Relaxed point defects in Ir3Si5 (P21/c)

Each is one defect in a periodic cell, named by the atoms that it adds and removes. Nearby atoms may have rearranged, and its site needn't be the most stable one. Unless it was free, the lattice is the bulk crystal's, which may come from another functional.

V in place of one Ir atom (Ir47Si80V, charge +2), loosely relaxed in r2SCAN:
128
Lattice="-5.1598 0 10.3474 -12.8536 0 0.0011 0 -14.2235 0" pbc="T T T"
Ir -7.925 -9.447 0.074
Si -10.629 -0.903 0.084
Si -4.207 -0.914 0.077
Ir -1.436 -9.522 0.184
Si -7.256 -4.87 0.706
Si -0.825 -4.863 0.704
Si -8.461 -7.253 0.783
Si -2.03 -7.274 0.777
Si -12.98 -12.135 0.942
Si -6.598 -12.105 0.945
Ir -4.265 -12.864 1.129
Ir -10.647 -12.845 1.127
Ir -10.587 -8.435 1.073
Ir -4.161 -8.444 1.084
Si -7.87 -1.616 1.119
Si -1.446 -1.613 1.12
Ir -12.013 -2.373 1.377
Ir -5.589 -2.379 1.379
Si -9.647 -10.654 1.48
Si -3.431 -10.66 1.455
Si -11.582 -6.28 1.707
Si -5.166 -6.292 1.714
Si -6.451 -8.654 1.804
Si -12.821 -8.591 1.896
Si -10.291 -3.989 2.001
Si -3.865 -3.995 2.004
Si -12.243 -0.178 2.11
Si -5.823 -0.184 2.124
Ir -8.114 -13.613 2.357
Ir -1.684 -13.611 2.352
V -14.038 -10.663 2.454
Ir -7.999 -3.594 2.523
Ir -1.574 -3.589 2.521
Ir -7.449 -10.703 2.654
Ir -13.748 -6.471 2.808
Ir -7.311 -6.499 2.821
Si -9.603 -7.276 3.059
Si -3.179 -7.28 3.073
Si -11.647 -11.086 3.179
Si -5.207 -11.08 3.272
Si -8.985 -1.554 3.384
Si -2.557 -1.551 3.381
Si -10.274 -13.403 3.454
Si -3.833 -13.414 3.459
Si -12.225 -3.528 3.684
Si -5.796 -3.532 3.688
Ir -9.874 -9.478 3.781
Ir -3.416 -9.495 3.783
Ir -11.174 -5.703 4.023
Ir -4.751 -5.71 4.027
Si -13.976 -8.753 4.051
Si -7.58 -8.725 4.06
Ir -11.258 -1.324 4.097
Ir -4.83 -1.332 4.106
Si -8.835 -4.967 4.241
Si -2.413 -4.958 4.24
Si -14.567 -11.97 4.427
Si -13.392 -0.152 4.387
Si -6.963 -0.158 4.389
Si -8.187 -12.011 4.458
Si -11.22 -7.988 5.093
Si -4.797 -7.995 5.094
Ir -13.914 -2.347 5.102
Ir -7.489 -2.35 5.103
Ir -10.533 -11.872 5.237
Ir -4.102 -11.878 5.247
Si -13.217 -6.224 5.256
Si -6.79 -6.221 5.265
Si -11.046 -14.074 5.947
Si -9.841 -2.232 5.882
Si -3.408 -2.235 5.884
Si -4.613 -14.078 5.953
Si -9.176 -9.252 6.105
Si -15.606 -9.248 6.112
Ir -13.171 -12.895 6.245
Ir -6.751 -12.9 6.243
Ir -13.261 -8.519 6.324
Ir -6.833 -8.518 6.328
Si -10.446 -5.496 6.295
Si -4.024 -5.498 6.298
Ir -14.59 -4.746 6.556
Ir -8.159 -4.748 6.557
Si -12.203 -10.693 6.671
Si -5.789 -10.692 6.67
Si -14.173 -0.81 6.872
Si -7.747 -0.814 6.873
Si -15.444 -12.676 6.95
Si -9.027 -12.668 6.95
Si -12.871 -3.111 7.175
Si -6.446 -3.107 7.18
Si -14.835 -6.939 7.289
Si -8.401 -6.942 7.29
Ir -10.696 -7.733 7.528
Ir -4.277 -7.734 7.535
Ir -10.574 -3.524 7.697
Ir -4.149 -3.524 7.696
Ir -16.432 -10.638 7.82
Ir -9.991 -10.628 7.827
Ir -16.322 -0.618 7.988
Ir -9.898 -0.618 7.979
Si -5.761 -14.056 8.227
Si -12.188 -14.048 8.222
Si -14.134 -10.225 8.338
Si -7.692 -10.203 8.363
Si -12.848 -7.917 8.639
Si -11.563 -5.557 8.551
Si -5.138 -5.561 8.552
Si -6.418 -7.949 8.666
Si -14.8 -3.58 8.858
Si -8.372 -3.594 8.859
Ir -12.416 -11.851 8.969
Ir -5.993 -11.858 8.955
Si -16.557 -12.625 9.215
Si -10.141 -12.628 9.21
Ir -13.753 -1.406 9.187
Ir -7.33 -1.415 9.184
Ir -13.831 -5.782 9.275
Ir -7.405 -5.803 9.281
Si -11.414 -2.136 9.405
Si -4.987 -2.137 9.407
Si -17.145 -9.348 9.635
Si -10.75 -9.331 9.62
Si -15.969 -6.957 9.56
Si -9.542 -6.969 9.56
Si -13.787 -13.341 10.251
Si -7.363 -13.346 10.256
Ir -16.493 -4.768 10.271
Ir -10.064 -4.782 10.276

V in place of one Ir atom (Ir47Si80V, atomic moments summing to 1.5 μB), relaxed in r2SCAN:
128
Lattice="-5.1598 0 10.3474 -12.8536 0 0.0011 0 -14.2235 0" pbc="T T T"
Ir -7.932 -9.461 0.062
Ir -1.523 -9.441 0.07
Si -10.641 -0.893 0.088
Si -4.214 -0.89 0.081
Si -7.246 -4.891 0.715
Si -0.815 -4.935 0.724
Si -8.467 -7.272 0.781
Si -2.011 -7.224 0.823
Si -13.021 -12.084 0.94
Si -6.592 -12.089 0.935
Ir -10.678 -12.826 1.148
Ir -4.252 -12.824 1.146
Ir -10.591 -8.457 1.056
Ir -4.187 -8.452 1.06
Si -7.876 -1.615 1.123
Si -1.458 -1.628 1.122
Ir -12.018 -2.375 1.384
Ir -5.591 -2.366 1.376
Si -9.632 -10.648 1.488
Si -3.209 -10.638 1.481
Si -11.618 -6.33 1.689
Si -5.155 -6.316 1.709
Si -6.446 -8.665 1.789
Si -12.887 -8.61 1.815
Si -10.299 -4.026 2.013
Si -3.882 -4.01 2.018
Si -12.255 -0.178 2.117
Si -5.825 -0.172 2.118
Ir -1.689 -13.612 2.348
Ir -8.118 -13.609 2.353
Ir -7.999 -3.597 2.522
Ir -1.59 -3.606 2.523
Ir -13.864 -10.711 2.644
Ir -7.431 -10.707 2.65
Ir -7.314 -6.504 2.813
V -13.702 -6.347 2.842
Si -9.611 -7.284 3.041
Si -3.123 -7.252 3.045
Si -11.575 -11.092 3.173
Si -5.133 -11.096 3.168
Si -8.991 -1.564 3.383
Si -2.565 -1.561 3.375
Si -10.274 -13.425 3.463
Si -3.836 -13.414 3.464
Si -12.256 -3.57 3.67
Si -5.801 -3.531 3.689
Ir -9.845 -9.48 3.796
Ir -3.416 -9.47 3.775
Si -13.969 -8.675 4.016
Ir -11.169 -5.722 4.024
Ir -4.766 -5.711 4.028
Si -7.562 -8.723 4.05
Ir -11.265 -1.343 4.098
Ir -4.835 -1.325 4.101
Si -8.835 -4.991 4.231
Si -2.4 -5.023 4.258
Si -13.398 -0.155 4.383
Si -6.969 -0.147 4.386
Si -14.604 -11.984 4.46
Si -8.189 -11.991 4.461
Si -11.242 -8.006 5.073
Si -4.787 -7.999 5.075
Ir -13.916 -2.346 5.102
Ir -7.488 -2.339 5.102
Ir -10.536 -11.896 5.232
Ir -4.103 -11.877 5.237
Si -13.257 -6.228 5.247
Si -6.792 -6.225 5.258
Si -9.836 -2.239 5.882
Si -3.408 -2.241 5.878
Si -11.053 -14.086 5.954
Si -4.622 -14.07 5.955
Si -15.6 -9.245 6.099
Si -9.17 -9.233 6.109
Ir -13.188 -12.905 6.24
Ir -6.759 -12.894 6.242
Ir -13.266 -8.527 6.333
Ir -6.826 -8.512 6.322
Si -10.455 -5.501 6.288
Si -4.024 -5.495 6.293
Ir -8.164 -4.741 6.547
Ir -14.601 -4.724 6.593
Si -12.209 -10.701 6.657
Si -5.783 -10.691 6.663
Si -14.18 -0.814 6.877
Si -7.75 -0.805 6.874
Si -15.455 -12.663 6.957
Si -9.033 -12.67 6.952
Si -12.873 -3.118 7.17
Si -6.458 -3.107 7.185
Si -14.828 -6.934 7.294
Si -8.402 -6.937 7.286
Ir -10.689 -7.731 7.526
Ir -4.266 -7.729 7.53
Ir -10.582 -3.521 7.698
Ir -4.162 -3.513 7.697
Ir -16.437 -10.628 7.822
Ir -10.007 -10.633 7.813
Ir -16.325 -0.609 7.995
Ir -9.896 -0.619 7.99
Si -12.189 -14.053 8.221
Si -5.763 -14.046 8.224
Si -14.138 -10.221 8.335
Si -7.713 -10.213 8.347
Si -12.838 -7.922 8.638
Si -6.416 -7.916 8.644
Si -11.555 -5.563 8.561
Si -5.138 -5.553 8.556
Si -14.798 -3.584 8.869
Si -8.376 -3.584 8.868
Ir -12.422 -11.861 8.962
Ir -5.995 -11.852 8.966
Si -16.565 -12.608 9.222
Si -10.138 -12.612 9.218
Ir -13.763 -1.401 9.196
Ir -7.334 -1.401 9.19
Ir -13.825 -5.787 9.279
Ir -7.416 -5.786 9.256
Si -11.42 -2.133 9.407
Si -4.99 -2.138 9.416
Si -17.188 -9.348 9.645
Si -10.75 -9.344 9.625
Si -15.961 -6.966 9.561
Si -9.535 -6.967 9.567
Si -13.801 -13.33 10.258
Si -7.369 -13.333 10.259
Ir -16.475 -4.763 10.266
Ir -10.062 -4.771 10.279

V in place of one Ir atom (Ir47Si80V, charge -2, atomic moments summing to 1.6 μB), loosely relaxed in r2SCAN:
128
Lattice="-5.1598 0 10.3474 -12.8536 0 0.0011 0 -14.2235 0" pbc="T T T"
Ir -7.935 -9.461 0.059
Ir -1.522 -9.441 0.067
Si -10.643 -0.896 0.091
Si -4.216 -0.895 0.083
Si -7.238 -4.886 0.708
Si -8.467 -7.271 0.782
Si -2.015 -7.227 0.827
Si -0.823 -4.953 0.751
Si -13.021 -12.085 0.939
Si -6.592 -12.089 0.938
Ir -10.677 -12.824 1.146
Ir -4.254 -12.825 1.144
Ir -10.583 -8.458 1.051
Ir -4.199 -8.459 1.056
Si -7.88 -1.616 1.125
Si -1.456 -1.623 1.123
Ir -12.017 -2.369 1.382
Ir -5.597 -2.366 1.372
Si -9.633 -10.645 1.487
Si -3.205 -10.638 1.481
Si -11.631 -6.33 1.698
Si -5.15 -6.32 1.714
Si -6.453 -8.664 1.785
Si -12.886 -8.606 1.817
Si -10.303 -4.025 2.019
Si -3.874 -4.007 2.023
Si -12.257 -0.176 2.118
Si -5.825 -0.174 2.119
Ir -1.694 -13.611 2.344
Ir -8.12 -13.608 2.35
Ir -7.996 -3.596 2.521
Ir -1.587 -3.579 2.528
Ir -13.866 -10.72 2.645
Ir -7.433 -10.706 2.652
Ir -7.314 -6.505 2.814
V -13.717 -6.419 2.836
Si -9.618 -7.279 3.034
Si -3.118 -7.258 3.035
Si -11.576 -11.082 3.174
Si -5.134 -11.091 3.171
Si -8.99 -1.568 3.386
Si -2.559 -1.557 3.386
Si -10.275 -13.424 3.46
Si -3.836 -13.415 3.462
Si -12.263 -3.571 3.668
Si -5.802 -3.529 3.682
Ir -9.844 -9.476 3.797
Ir -3.424 -9.473 3.778
Si -13.967 -8.68 4.009
Ir -11.159 -5.712 4.031
Ir -4.777 -5.71 4.028
Si -7.563 -8.717 4.05
Ir -11.257 -1.336 4.101
Ir -4.831 -1.321 4.103
Si -2.388 -5.05 4.23
Si -8.839 -4.991 4.226
Si -13.395 -0.149 4.38
Si -6.968 -0.146 4.381
Si -14.609 -11.981 4.464
Si -8.192 -11.99 4.463
Si -11.253 -7.992 5.065
Si -4.785 -7.991 5.073
Ir -13.904 -2.332 5.112
Ir -7.478 -2.331 5.105
Ir -10.538 -11.895 5.23
Ir -4.107 -11.886 5.237
Si -13.26 -6.214 5.24
Si -6.795 -6.217 5.262
Si -3.397 -2.252 5.871
Si -9.831 -2.248 5.875
Si -11.053 -14.085 5.955
Si -4.621 -14.076 5.959
Si -15.598 -9.238 6.096
Si -9.175 -9.222 6.109
Ir -13.187 -12.902 6.242
Ir -6.76 -12.895 6.239
Ir -13.265 -8.534 6.337
Ir -6.827 -8.51 6.324
Si -10.461 -5.501 6.293
Si -4.023 -5.49 6.29
Ir -8.174 -4.74 6.543
Ir -14.604 -4.725 6.589
Si -12.207 -10.7 6.657
Si -5.783 -10.691 6.665
Si -9.033 -12.669 6.949
Si -14.179 -0.809 6.881
Si -7.749 -0.806 6.876
Si -15.458 -12.664 6.954
Si -12.873 -3.123 7.168
Si -6.457 -3.122 7.179
Si -14.823 -6.931 7.294
Si -8.402 -6.933 7.29
Ir -10.691 -7.731 7.526
Ir -4.264 -7.725 7.526
Ir -10.581 -3.519 7.701
Ir -4.164 -3.51 7.697
Ir -16.437 -10.626 7.822
Ir -10.005 -10.632 7.809
Ir -16.327 -0.611 7.998
Ir -9.897 -0.618 7.989
Si -12.19 -14.053 8.22
Si -5.764 -14.051 8.222
Si -14.135 -10.218 8.331
Si -7.71 -10.209 8.348
Si -12.836 -7.919 8.638
Si -6.409 -7.91 8.647
Si -11.549 -5.561 8.571
Si -5.132 -5.546 8.573
Si -14.805 -3.584 8.859
Si -8.377 -3.587 8.864
Ir -12.419 -11.862 8.964
Ir -5.995 -11.858 8.967
Si -16.565 -12.609 9.22
Si -10.137 -12.613 9.215
Ir -13.765 -1.396 9.198
Ir -7.337 -1.399 9.191
Ir -13.817 -5.789 9.28
Ir -7.412 -5.789 9.255
Si -11.427 -2.131 9.403
Si -4.997 -2.143 9.417
Si -10.753 -9.349 9.626
Si -15.957 -6.963 9.56
Si -9.531 -6.969 9.566
Si -17.187 -9.34 9.651
Si -13.8 -13.332 10.256
Si -7.369 -13.338 10.259
Ir -16.46 -4.767 10.275
Ir -10.05 -4.778 10.288

V in place of one Ir atom (Ir47Si80V, charge -3, atomic moments summing to 0.8 μB), loosely relaxed in r2SCAN:
128
Lattice="-5.1598 0 10.3474 -12.8536 0 0.0011 0 -14.2235 0" pbc="T T T"
Ir -1.559 -9.424 0.046
Ir -7.954 -9.462 0.085
Si -10.622 -0.931 0.077
Si -4.19 -0.88 0.092
Si -7.249 -4.882 0.715
Si -0.816 -4.879 0.724
Si -8.468 -7.273 0.793
Si -2.027 -7.259 0.807
Si -6.581 -12.095 0.957
Si -12.897 -12.032 1.027
Ir -10.585 -12.913 1.072
Ir -4.253 -12.837 1.142
Ir -10.589 -8.452 1.065
Ir -4.203 -8.422 1.069
Si -7.861 -1.609 1.128
Si -1.447 -1.606 1.129
Ir -12.019 -2.385 1.368
Ir -5.581 -2.361 1.381
Si -9.674 -10.691 1.509
Si -3.219 -10.633 1.493
Si -11.616 -6.347 1.71
Si -5.164 -6.301 1.713
Si -12.863 -8.747 1.802
Si -6.452 -8.671 1.795
Si -10.303 -4.007 2.01
Si -3.87 -3.989 2.015
Si -12.225 -0.162 2.094
Si -5.802 -0.169 2.138
Ir -1.69 -13.655 2.352
Ir -8.096 -13.619 2.359
Ir -8.003 -3.588 2.528
Ir -1.578 -3.584 2.53
V -13.94 -10.685 2.619
Ir -7.44 -10.707 2.661
Ir -13.748 -6.457 2.829
Ir -7.319 -6.491 2.824
Si -9.614 -7.292 3.043
Si -3.165 -7.287 3.061
Si -5.141 -11.084 3.182
Si -10.302 -13.348 3.417
Si -8.981 -1.535 3.394
Si -2.548 -1.548 3.394
Si -3.81 -13.403 3.473
Si -11.861 -10.782 3.517
Si -12.229 -3.526 3.678
Si -5.803 -3.518 3.688
Ir -9.856 -9.48 3.8
Ir -3.453 -9.467 3.79
Si -13.951 -8.806 4.046
Ir -11.179 -5.715 4.026
Ir -4.757 -5.694 4.023
Si -7.553 -8.726 4.054
Ir -11.248 -1.322 4.097
Ir -4.823 -1.328 4.115
Si -8.844 -4.983 4.233
Si -2.409 -4.983 4.234
Si -13.387 -0.14 4.384
Si -6.956 -0.148 4.388
Si -8.195 -12.002 4.468
Si -14.583 -11.95 4.48
Si -11.215 -7.986 5.11
Si -4.803 -7.994 5.081
Ir -13.897 -2.344 5.113
Ir -7.48 -2.335 5.111
Ir -10.546 -11.88 5.24
Ir -4.129 -11.883 5.25
Si -13.234 -6.247 5.255
Si -6.791 -6.212 5.262
Si -9.83 -2.231 5.874
Si -3.394 -2.236 5.882
Si -11.036 -14.078 5.95
Si -4.62 -14.072 5.963
Si -15.603 -9.234 6.096
Si -9.164 -9.238 6.122
Ir -6.761 -12.901 6.249
Ir -13.165 -12.924 6.283
Ir -6.836 -8.497 6.324
Si -10.457 -5.5 6.3
Si -4.025 -5.508 6.3
Ir -13.249 -8.508 6.353
Ir -8.174 -4.742 6.549
Ir -14.593 -4.758 6.556
Si -12.218 -10.702 6.701
Si -5.786 -10.687 6.677
Si -15.452 -12.661 6.938
Si -14.166 -0.815 6.882
Si -7.739 -0.804 6.883
Si -9.029 -12.663 6.954
Si -12.879 -3.116 7.182
Si -6.453 -3.116 7.183
Si -14.831 -6.949 7.306
Si -8.401 -6.929 7.309
Ir -10.692 -7.721 7.54
Ir -4.277 -7.716 7.525
Ir -10.577 -3.522 7.695
Ir -4.156 -3.529 7.701
Ir -16.428 -10.623 7.82
Ir -10.002 -10.628 7.825
Ir -16.319 -0.633 7.978
Ir -9.886 -0.624 7.994
Si -12.168 -14.062 8.227
Si -5.755 -14.037 8.239
Si -14.144 -10.239 8.377
Si -7.711 -10.223 8.363
Si -6.424 -7.907 8.641
Si -11.559 -5.557 8.574
Si -5.134 -5.561 8.577
Si -12.84 -7.932 8.659
Si -14.812 -3.601 8.856
Si -8.379 -3.578 8.861
Ir -12.391 -11.863 8.979
Ir -5.962 -11.844 8.982
Si -16.55 -12.624 9.215
Si -10.113 -12.617 9.225
Ir -13.738 -1.437 9.185
Ir -7.326 -1.407 9.189
Ir -13.828 -5.794 9.286
Ir -7.407 -5.773 9.289
Si -11.399 -2.137 9.414
Si -4.99 -2.125 9.404
Si -15.969 -6.984 9.562
Si -9.537 -6.957 9.57
Si -17.22 -9.374 9.657
Si -10.764 -9.354 9.653
Si -13.748 -13.364 10.238
Si -7.308 -13.305 10.303
Ir -16.477 -4.797 10.291
Ir -10.06 -4.764 10.287

V in place of one Ir atom (Ir47Si80V, charge -1, atomic moments summing to 2.3 μB), relaxed in r2SCAN:
128
Lattice="-5.1598 0 10.3474 -12.8536 0 0.0011 0 -14.2235 0" pbc="T T T"
Ir -7.932 -9.461 0.063
Ir -1.522 -9.437 0.07
Si -10.64 -0.896 0.09
Si -4.212 -0.891 0.082
Si -7.247 -4.889 0.712
Si -0.831 -4.949 0.738
Si -8.468 -7.27 0.782
Si -2.017 -7.22 0.823
Si -13.018 -12.091 0.94
Si -6.591 -12.088 0.938
Ir -10.674 -12.827 1.147
Ir -4.252 -12.824 1.145
Ir -10.585 -8.461 1.054
Ir -4.195 -8.458 1.056
Si -7.875 -1.614 1.124
Si -1.454 -1.625 1.122
Ir -12.014 -2.371 1.383
Ir -5.591 -2.363 1.377
Si -9.629 -10.649 1.489
Si -3.202 -10.637 1.483
Si -11.623 -6.332 1.695
Si -5.157 -6.316 1.709
Si -6.45 -8.663 1.789
Si -12.877 -8.623 1.821
Si -10.305 -4.025 2.017
Si -3.875 -4.009 2.02
Si -12.255 -0.178 2.118
Si -5.824 -0.171 2.121
Ir -1.693 -13.614 2.346
Ir -8.117 -13.608 2.353
Ir -7.999 -3.595 2.519
Ir -1.587 -3.587 2.526
Ir -13.863 -10.725 2.643
Ir -7.429 -10.705 2.651
Ir -7.316 -6.502 2.812
V -13.715 -6.407 2.833
Si -9.613 -7.28 3.037
Si -3.134 -7.249 3.039
Si -11.573 -11.091 3.173
Si -5.128 -11.089 3.168
Si -8.992 -1.565 3.384
Si -2.563 -1.559 3.381
Si -10.274 -13.425 3.462
Si -3.836 -13.414 3.464
Si -12.263 -3.573 3.668
Si -5.803 -3.529 3.686
Ir -9.845 -9.477 3.795
Ir -3.411 -9.468 3.778
Si -13.951 -8.698 4.017
Ir -11.155 -5.71 4.031
Ir -4.782 -5.71 4.027
Si -7.563 -8.719 4.051
Ir -11.262 -1.339 4.099
Ir -4.835 -1.323 4.104
Si -8.835 -4.986 4.23
Si -2.402 -5.043 4.233
Si -13.397 -0.152 4.382
Si -6.97 -0.146 4.385
Si -14.607 -11.985 4.463
Si -8.19 -11.99 4.462
Si -11.248 -7.996 5.066
Si -4.786 -7.994 5.073
Ir -13.909 -2.337 5.106
Ir -7.487 -2.336 5.103
Ir -10.535 -11.894 5.232
Ir -4.103 -11.879 5.238
Si -13.253 -6.225 5.241
Si -6.799 -6.224 5.259
Si -9.836 -2.241 5.879
Si -3.401 -2.248 5.873
Si -11.053 -14.084 5.954
Si -4.621 -14.072 5.957
Si -15.596 -9.239 6.099
Si -9.174 -9.228 6.108
Ir -13.186 -12.902 6.242
Ir -6.758 -12.894 6.242
Ir -13.261 -8.532 6.34
Ir -6.827 -8.511 6.323
Si -10.457 -5.499 6.292
Si -4.028 -5.493 6.288
Ir -8.169 -4.738 6.547
Ir -14.607 -4.725 6.584
Si -12.208 -10.7 6.658
Si -5.782 -10.689 6.664
Si -14.178 -0.812 6.879
Si -7.75 -0.805 6.874
Si -15.454 -12.662 6.957
Si -9.032 -12.668 6.95
Si -12.874 -3.123 7.164
Si -6.459 -3.111 7.184
Si -14.826 -6.932 7.293
Si -8.404 -6.935 7.286
Ir -10.689 -7.731 7.529
Ir -4.266 -7.727 7.527
Ir -10.582 -3.518 7.7
Ir -4.164 -3.514 7.695
Ir -16.437 -10.626 7.821
Ir -10.005 -10.633 7.812
Ir -16.325 -0.609 7.995
Ir -9.896 -0.616 7.99
Si -12.189 -14.053 8.221
Si -5.762 -14.047 8.224
Si -14.137 -10.218 8.336
Si -7.711 -10.21 8.348
Si -12.838 -7.92 8.64
Si -6.414 -7.91 8.646
Si -11.554 -5.561 8.564
Si -5.139 -5.552 8.563
Si -14.801 -3.586 8.864
Si -8.376 -3.583 8.868
Ir -12.421 -11.861 8.964
Ir -5.994 -11.853 8.968
Si -16.563 -12.608 9.221
Si -10.138 -12.613 9.217
Ir -7.421 -5.782 9.25
Ir -13.762 -1.399 9.198
Ir -7.334 -1.4 9.189
Ir -13.824 -5.788 9.279
Si -11.421 -2.132 9.408
Si -4.991 -2.142 9.417
Si -17.189 -9.343 9.647
Si -10.755 -9.345 9.622
Si -15.963 -6.964 9.561
Si -9.534 -6.967 9.567
Si -13.799 -13.332 10.258
Si -7.368 -13.335 10.26
Ir -16.476 -4.765 10.268
Ir -10.061 -4.772 10.282

V in place of one Ir atom (Ir47Si80V, charge +1, atomic moments summing to 0.8 μB), relaxed in r2SCAN:
128
Lattice="-5.1598 0 10.3474 -12.8536 0 0.0011 0 -14.2235 0" pbc="T T T"
Ir -7.931 -9.442 0.072
Si -10.631 -0.907 0.083
Si -4.21 -0.918 0.076
Ir -1.459 -9.529 0.191
Si -7.243 -4.865 0.7
Si -0.816 -4.859 0.7
Si -8.46 -7.252 0.785
Si -2.023 -7.268 0.781
Si -12.976 -12.137 0.945
Si -6.596 -12.109 0.948
Ir -4.26 -12.863 1.131
Ir -10.648 -12.846 1.127
Ir -10.59 -8.434 1.069
Ir -4.152 -8.444 1.085
Si -7.875 -1.617 1.12
Si -1.45 -1.61 1.122
Si -3.459 -10.655 1.438
Ir -12.018 -2.373 1.372
Ir -5.595 -2.384 1.371
Si -9.638 -10.653 1.477
Si -11.582 -6.284 1.706
Si -5.162 -6.296 1.718
Si -6.448 -8.66 1.795
Si -12.82 -8.601 1.888
Si -10.291 -3.984 1.998
Si -3.863 -3.989 1.999
Si -12.242 -0.181 2.115
Si -5.823 -0.191 2.125
Ir -8.112 -13.614 2.354
Ir -1.683 -13.609 2.354
V -14.024 -10.66 2.473
Ir -7.999 -3.597 2.522
Ir -1.575 -3.587 2.521
Ir -7.444 -10.704 2.657
Ir -13.748 -6.465 2.805
Ir -7.307 -6.504 2.822
Si -9.602 -7.279 3.053
Si -3.176 -7.291 3.079
Si -11.642 -11.087 3.176
Si -5.205 -11.073 3.286
Si -8.982 -1.56 3.391
Si -2.553 -1.554 3.39
Si -10.271 -13.406 3.454
Si -3.839 -13.424 3.461
Si -12.227 -3.528 3.681
Si -5.8 -3.54 3.686
Ir -9.868 -9.477 3.78
Ir -3.379 -9.52 3.793
Si -13.96 -8.719 4.046
Ir -11.175 -5.706 4.023
Ir -4.749 -5.72 4.03
Si -7.576 -8.724 4.057
Ir -11.254 -1.324 4.098
Ir -4.828 -1.34 4.104
Si -8.835 -4.974 4.239
Si -2.416 -4.962 4.236
Si -14.618 -11.977 4.44
Si -6.961 -0.162 4.385
Si -13.392 -0.149 4.384
Si -8.193 -12.009 4.464
Si -11.215 -7.988 5.092
Si -4.788 -8.014 5.09
Ir -13.9 -2.342 5.106
Ir -7.48 -2.35 5.106
Ir -10.54 -11.876 5.232
Ir -4.138 -11.9 5.249
Si -13.216 -6.213 5.259
Si -6.786 -6.225 5.268
Si -9.833 -2.237 5.875
Si -3.4 -2.245 5.875
Si -11.05 -14.074 5.95
Si -4.624 -14.095 5.959
Si -9.173 -9.256 6.104
Si -15.591 -9.249 6.124
Ir -13.181 -12.893 6.24
Ir -6.762 -12.91 6.245
Ir -13.256 -8.512 6.324
Ir -6.829 -8.521 6.326
Si -10.447 -5.501 6.297
Si -4.026 -5.503 6.301
Ir -8.163 -4.756 6.555
Ir -14.596 -4.748 6.553
Si -12.204 -10.693 6.671
Si -5.79 -10.701 6.672
Si -15.454 -12.677 6.939
Si -9.033 -12.671 6.945
Si -14.175 -0.808 6.873
Si -7.751 -0.818 6.875
Si -12.871 -3.118 7.17
Si -6.447 -3.118 7.175
Si -14.833 -6.938 7.294
Si -8.397 -6.947 7.293
Ir -10.692 -7.735 7.526
Ir -4.276 -7.737 7.534
Ir -10.575 -3.526 7.695
Ir -4.151 -3.525 7.695
Ir -16.434 -10.643 7.821
Ir -9.992 -10.631 7.826
Ir -16.322 -0.624 7.989
Ir -9.899 -0.622 7.981
Si -5.763 -14.058 8.226
Si -12.191 -14.047 8.215
Si -14.138 -10.239 8.35
Si -7.694 -10.212 8.366
Si -12.844 -7.916 8.638
Si -11.557 -5.556 8.559
Si -5.133 -5.561 8.561
Si -6.415 -7.957 8.669
Si -14.805 -3.582 8.851
Si -8.375 -3.597 8.852
Ir -12.411 -11.855 8.972
Ir -5.994 -11.86 8.962
Si -16.559 -12.632 9.213
Si -10.139 -12.633 9.208
Ir -13.755 -1.406 9.187
Ir -7.333 -1.416 9.187
Ir -13.824 -5.785 9.276
Ir -7.397 -5.808 9.28
Si -11.421 -2.134 9.398
Si -4.993 -2.137 9.403
Si -17.153 -9.349 9.636
Si -10.755 -9.332 9.621
Si -15.963 -6.959 9.557
Si -9.536 -6.973 9.556
Si -13.787 -13.341 10.248
Si -7.36 -13.349 10.258
Ir -16.48 -4.773 10.276
Ir -10.05 -4.792 10.281
